Relaxed structures from a DFT study of Ta(C2H5)Br4 adsorbed on Al-terminated Al3Ta(110)

They can include metastable forms and reference structures, such as a clean host or a free molecule. Learned potentials proposed many of the starting structures, and made any amorphous part.

A slab (Al66Br4C2H5Ta19, net moment 0.8 μB), relaxed in rev-vdW-DF2 with the first 48 atoms held:
96
Lattice="10.8783 0 0 -2.7196 12.8247 0 0 0 27.5" pbc="T T F"
Al 1.36 2.138 6
Al 4.079 2.138 6
Al 6.799 2.138 6
Al 9.518 2.138 6
Al -1.36 6.412 6
Al 1.36 6.412 6
Al 4.079 6.412 6
Al 6.799 6.412 6
Al -1.36 10.687 6
Al 1.36 10.687 6
Al 4.079 10.687 6
Al 6.799 10.687 6
Al 0 0 7.36
Ta 2.72 0 7.36
Al 5.439 0 7.36
Ta 8.159 0 7.36
Ta 0 4.275 7.36
Al 2.72 4.275 7.36
Ta 5.439 4.275 7.36
Al 8.159 4.275 7.36
Al 0 8.55 7.36
Ta 2.72 8.55 7.36
Al 5.439 8.55 7.36
Ta 8.159 8.55 7.36
Al 1.36 2.138 8.72
Al 4.079 2.138 8.72
Al 6.799 2.138 8.72
Al 9.518 2.138 8.72
Al -1.36 6.412 8.72
Al 1.36 6.412 8.72
Al 4.079 6.412 8.72
Al 6.799 6.412 8.72
Al -1.36 10.687 8.72
Al 1.36 10.687 8.72
Al 4.079 10.687 8.72
Al 6.799 10.687 8.72
Ta 0 0 10.079
Al 2.72 0 10.079
Ta 5.439 0 10.079
Al 8.159 0 10.079
Al 0 4.275 10.079
Ta 2.72 4.275 10.079
Al 5.439 4.275 10.079
Ta 8.159 4.275 10.079
Ta 0 8.55 10.079
Al 2.72 8.55 10.079
Ta 5.439 8.55 10.079
Al 8.159 8.55 10.079
Al 1.361 2.133 11.415
Al 4.079 2.138 11.413
Al 6.798 2.142 11.414
Al 9.519 2.138 11.417
Al 1.357 6.408 11.388
Al 4.081 6.407 11.391
Al 6.803 6.42 11.431
Al 9.516 6.42 11.421
Al -1.363 10.68 11.429
Al 1.359 10.692 11.389
Al 4.083 10.691 11.388
Al 6.802 10.679 11.423
Ta 0.005 4.289 12.774
Ta 5.433 4.293 12.769
Ta 2.721 8.551 12.774
Ta 0.006 12.805 12.771
Ta 5.435 12.813 12.773
Ta 8.158 8.549 12.893
Al 5.44 0.03 12.99
Al 2.72 4.246 12.99
Al 8.159 4.288 13.029
Al 0.014 8.549 12.971
Al 5.426 8.549 12.974
Al 8.159 12.813 13.033
Al 1.391 6.397 14.007
Al 4.055 6.395 14.012
Al 1.387 10.703 14.01
Al 4.053 10.704 14.007
Al 1.357 2.135 14.057
Al 4.08 2.137 14.051
Al 6.803 2.141 14.056
Al 9.519 2.138 14.062
Al -1.329 6.392 14.119
Al 6.767 6.383 14.142
Al -1.327 10.711 14.134
Al 6.773 10.709 14.119
Ta 8.172 8.547 15.95
Br -0.829 6.762 16.536
Br 6.242 10.326 16.517
Br 6.472 6.582 16.599
Br -0.893 10.404 16.579
C 8.034 8.694 18.276
H 6.989 8.434 18.511
H 8.129 9.769 18.494
H 8.843 6.839 19.126
H -0.859 8.172 19.052
C 8.957 7.929 19.221
H 8.735 8.189 20.27

A slab (Al66Br4C2H5Ta19, net moment 0.9 μB), relaxed in rev-vdW-DF2 with the first 48 atoms held:
96
Lattice="10.8783 0 0 -2.7196 12.8247 0 0 0 27.5" pbc="T T F"
Al 1.36 2.138 6
Al 4.079 2.138 6
Al 6.799 2.138 6
Al 9.518 2.138 6
Al -1.36 6.412 6
Al 1.36 6.412 6
Al 4.079 6.412 6
Al 6.799 6.412 6
Al -1.36 10.687 6
Al 1.36 10.687 6
Al 4.079 10.687 6
Al 6.799 10.687 6
Al 0 0 7.36
Ta 2.72 0 7.36
Al 5.439 0 7.36
Ta 8.159 0 7.36
Ta 0 4.275 7.36
Al 2.72 4.275 7.36
Ta 5.439 4.275 7.36
Al 8.159 4.275 7.36
Al 0 8.55 7.36
Ta 2.72 8.55 7.36
Al 5.439 8.55 7.36
Ta 8.159 8.55 7.36
Al 1.36 2.138 8.72
Al 4.079 2.138 8.72
Al 6.799 2.138 8.72
Al 9.518 2.138 8.72
Al -1.36 6.412 8.72
Al 1.36 6.412 8.72
Al 4.079 6.412 8.72
Al 6.799 6.412 8.72
Al -1.36 10.687 8.72
Al 1.36 10.687 8.72
Al 4.079 10.687 8.72
Al 6.799 10.687 8.72
Ta 0 0 10.079
Al 2.72 0 10.079
Ta 5.439 0 10.079
Al 8.159 0 10.079
Al 0 4.275 10.079
Ta 2.72 4.275 10.079
Al 5.439 4.275 10.079
Ta 8.159 4.275 10.079
Ta 0 8.55 10.079
Al 2.72 8.55 10.079
Ta 5.439 8.55 10.079
Al 8.159 8.55 10.079
Al 1.355 2.135 11.415
Al 4.079 2.141 11.418
Al 6.8 2.14 11.419
Al 9.516 2.133 11.418
Al -1.355 6.412 11.411
Al 1.359 6.414 11.408
Al 4.081 6.42 11.392
Al 6.801 6.419 11.441
Al -1.354 10.686 11.412
Al 1.36 10.687 11.407
Al 4.081 10.682 11.393
Al 6.801 10.68 11.445
Ta 2.738 8.549 12.741
Ta 8.193 8.548 12.75
Ta 2.712 0.008 12.79
Ta -0.003 4.272 12.788
Ta 5.437 4.286 12.78
Ta 5.438 12.811 12.777
Al 2.711 4.287 12.972
Al 8.153 4.281 13.027
Al 5.475 8.548 12.959
Al 0.026 8.552 13.032
Al 2.711 12.817 12.971
Al 8.15 12.813 13.027
Al -1.356 6.438 14.036
Al 4.092 6.405 14.036
Al -1.361 10.664 14.036
Al 4.094 10.697 14.03
Al 1.356 2.142 14.054
Al 4.088 2.145 14.06
Al 6.796 2.134 14.06
Al 9.503 2.127 14.054
Al 1.34 6.431 14.093
Al 1.331 10.676 14.091
Al 6.796 6.411 14.191
Al 6.791 10.684 14.211
Ta 4.594 8.562 15.865
Br 2.62 10.612 16.327
Br 2.722 6.492 16.364
Br 6.49 6.789 16.613
Br 6.478 10.331 16.66
C 4.114 8.671 18.075
H 3.018 8.584 18.165
H 4.346 9.71 18.368
H 4.558 6.669 18.877
C 4.754 7.729 19.101
H 5.844 7.861 19.162
H 4.345 7.929 20.106

A slab (Al66Br4C2H5Ta19, net moment 0.7 μB), relaxed in rev-vdW-DF2 with the first 48 atoms held:
96
Lattice="10.8783 0 0 -2.7196 12.8247 0 0 0 27.5" pbc="T T F"
Al 1.36 2.138 6
Al 4.079 2.138 6
Al 6.799 2.138 6
Al 9.518 2.138 6
Al -1.36 6.412 6
Al 1.36 6.412 6
Al 4.079 6.412 6
Al 6.799 6.412 6
Al -1.36 10.687 6
Al 1.36 10.687 6
Al 4.079 10.687 6
Al 6.799 10.687 6
Al 0 0 7.36
Ta 2.72 0 7.36
Al 5.439 0 7.36
Ta 8.159 0 7.36
Ta 0 4.275 7.36
Al 2.72 4.275 7.36
Ta 5.439 4.275 7.36
Al 8.159 4.275 7.36
Al 0 8.55 7.36
Ta 2.72 8.55 7.36
Al 5.439 8.55 7.36
Ta 8.159 8.55 7.36
Al 1.36 2.138 8.72
Al 4.079 2.138 8.72
Al 6.799 2.138 8.72
Al 9.518 2.138 8.72
Al -1.36 6.412 8.72
Al 1.36 6.412 8.72
Al 4.079 6.412 8.72
Al 6.799 6.412 8.72
Al -1.36 10.687 8.72
Al 1.36 10.687 8.72
Al 4.079 10.687 8.72
Al 6.799 10.687 8.72
Ta 0 0 10.079
Al 2.72 0 10.079
Ta 5.439 0 10.079
Al 8.159 0 10.079
Al 0 4.275 10.079
Ta 2.72 4.275 10.079
Al 5.439 4.275 10.079
Ta 8.159 4.275 10.079
Ta 0 8.55 10.079
Al 2.72 8.55 10.079
Ta 5.439 8.55 10.079
Al 8.159 8.55 10.079
Al 1.359 2.133 11.418
Al 4.08 2.136 11.415
Al 6.8 2.142 11.415
Al 9.519 2.14 11.417
Al 1.358 6.406 11.391
Al 4.082 6.409 11.385
Al 6.799 6.422 11.418
Al 9.511 6.418 11.444
Al -1.36 10.675 11.412
Al 1.358 10.69 11.387
Al 4.08 10.694 11.398
Al 6.803 10.684 11.436
Ta 0.005 4.293 12.78
Ta 5.438 4.298 12.77
Ta 2.722 8.55 12.764
Ta 0.001 12.795 12.773
Ta 5.431 12.822 12.778
Al 0.026 8.549 12.941
Ta 8.164 8.549 12.895
Al 5.435 0.025 12.997
Al 2.723 4.243 12.996
Al 8.16 4.299 13.019
Al 5.427 8.559 12.957
Al 8.154 12.802 13.029
Al 1.396 6.394 14.008
Al 4.05 6.401 14.006
Al 1.391 10.688 14.026
Al 4.058 10.702 14.022
Al 1.363 2.13 14.059
Al 4.076 2.135 14.056
Al 6.793 2.143 14.057
Al 9.522 2.137 14.058
Al 6.759 6.404 14.113
Al -1.325 10.688 14.092
Al -1.321 6.392 14.207
Al 6.761 10.709 14.155
Ta 8.358 8.349 15.835
H 9.531 5.308 15.921
C -1.296 6.338 16.36
H 0.843 6.917 16.381
Br -0.402 9.919 16.364
Br 6.156 6.968 16.491
Br 6.847 10.562 16.562
C 0.067 6.489 17.048
H 8.797 6.224 17.126
H 0.444 5.522 17.415
H -0.015 7.176 17.901
Br 8.441 8.412 18.521

A slab (Al66Br4C2H5Ta19, net moment 0.8 μB), relaxed in rev-vdW-DF2 with the first 48 atoms held:
96
Lattice="10.8783 0 0 -2.7196 12.8247 0 0 0 27.5" pbc="T T F"
Al 1.36 2.138 6
Al 4.079 2.138 6
Al 6.799 2.138 6
Al 9.518 2.138 6
Al -1.36 6.412 6
Al 1.36 6.412 6
Al 4.079 6.412 6
Al 6.799 6.412 6
Al -1.36 10.687 6
Al 1.36 10.687 6
Al 4.079 10.687 6
Al 6.799 10.687 6
Al 0 0 7.36
Ta 2.72 0 7.36
Al 5.439 0 7.36
Ta 8.159 0 7.36
Ta 0 4.275 7.36
Al 2.72 4.275 7.36
Ta 5.439 4.275 7.36
Al 8.159 4.275 7.36
Al 0 8.55 7.36
Ta 2.72 8.55 7.36
Al 5.439 8.55 7.36
Ta 8.159 8.55 7.36
Al 1.36 2.138 8.72
Al 4.079 2.138 8.72
Al 6.799 2.138 8.72
Al 9.518 2.138 8.72
Al -1.36 6.412 8.72
Al 1.36 6.412 8.72
Al 4.079 6.412 8.72
Al 6.799 6.412 8.72
Al -1.36 10.687 8.72
Al 1.36 10.687 8.72
Al 4.079 10.687 8.72
Al 6.799 10.687 8.72
Ta 0 0 10.079
Al 2.72 0 10.079
Ta 5.439 0 10.079
Al 8.159 0 10.079
Al 0 4.275 10.079
Ta 2.72 4.275 10.079
Al 5.439 4.275 10.079
Ta 8.159 4.275 10.079
Ta 0 8.55 10.079
Al 2.72 8.55 10.079
Ta 5.439 8.55 10.079
Al 8.159 8.55 10.079
Al 1.357 2.145 11.421
Al 4.077 2.133 11.388
Al 6.8 2.132 11.391
Al 9.522 2.144 11.431
Al -1.357 6.404 11.423
Al 1.356 6.405 11.429
Al 4.078 6.418 11.389
Al 6.802 6.416 11.387
Al -1.359 10.688 11.417
Al 1.361 10.683 11.414
Al 4.079 10.687 11.413
Al 6.798 10.692 11.414
Ta 2.724 0.014 12.774
Ta 8.152 0.018 12.769
Ta 5.44 4.276 12.774
Ta 2.725 8.53 12.771
Ta 8.155 8.537 12.774
Ta -0.001 4.274 12.893
Al -0.001 0.013 13.029
Al 2.733 4.274 12.971
Al 8.145 4.275 12.973
Al 0 8.537 13.033
Al 5.439 8.579 12.99
Al 2.719 12.796 12.99
Al 4.109 2.122 14.007
Al 6.773 2.12 14.011
Al 4.106 6.428 14.01
Al 6.771 6.429 14.006
Al 1.39 2.117 14.119
Al 9.486 2.108 14.142
Al 1.393 6.436 14.136
Al 9.491 6.433 14.118
Al -1.359 10.687 14.061
Al 1.356 10.684 14.057
Al 4.079 10.687 14.05
Al 6.803 10.691 14.056
Ta 0.01 4.273 15.953
Br 1.892 2.494 16.536
Br 8.954 6.047 16.515
Br 9.194 2.304 16.6
Br 1.815 6.136 16.582
C -0.133 4.419 18.279
H 9.698 4.165 18.511
H -0.032 5.493 18.5
H 0.663 2.554 19.119
H 1.845 3.882 19.062
C 0.781 3.643 19.222
H 0.553 3.895 20.272
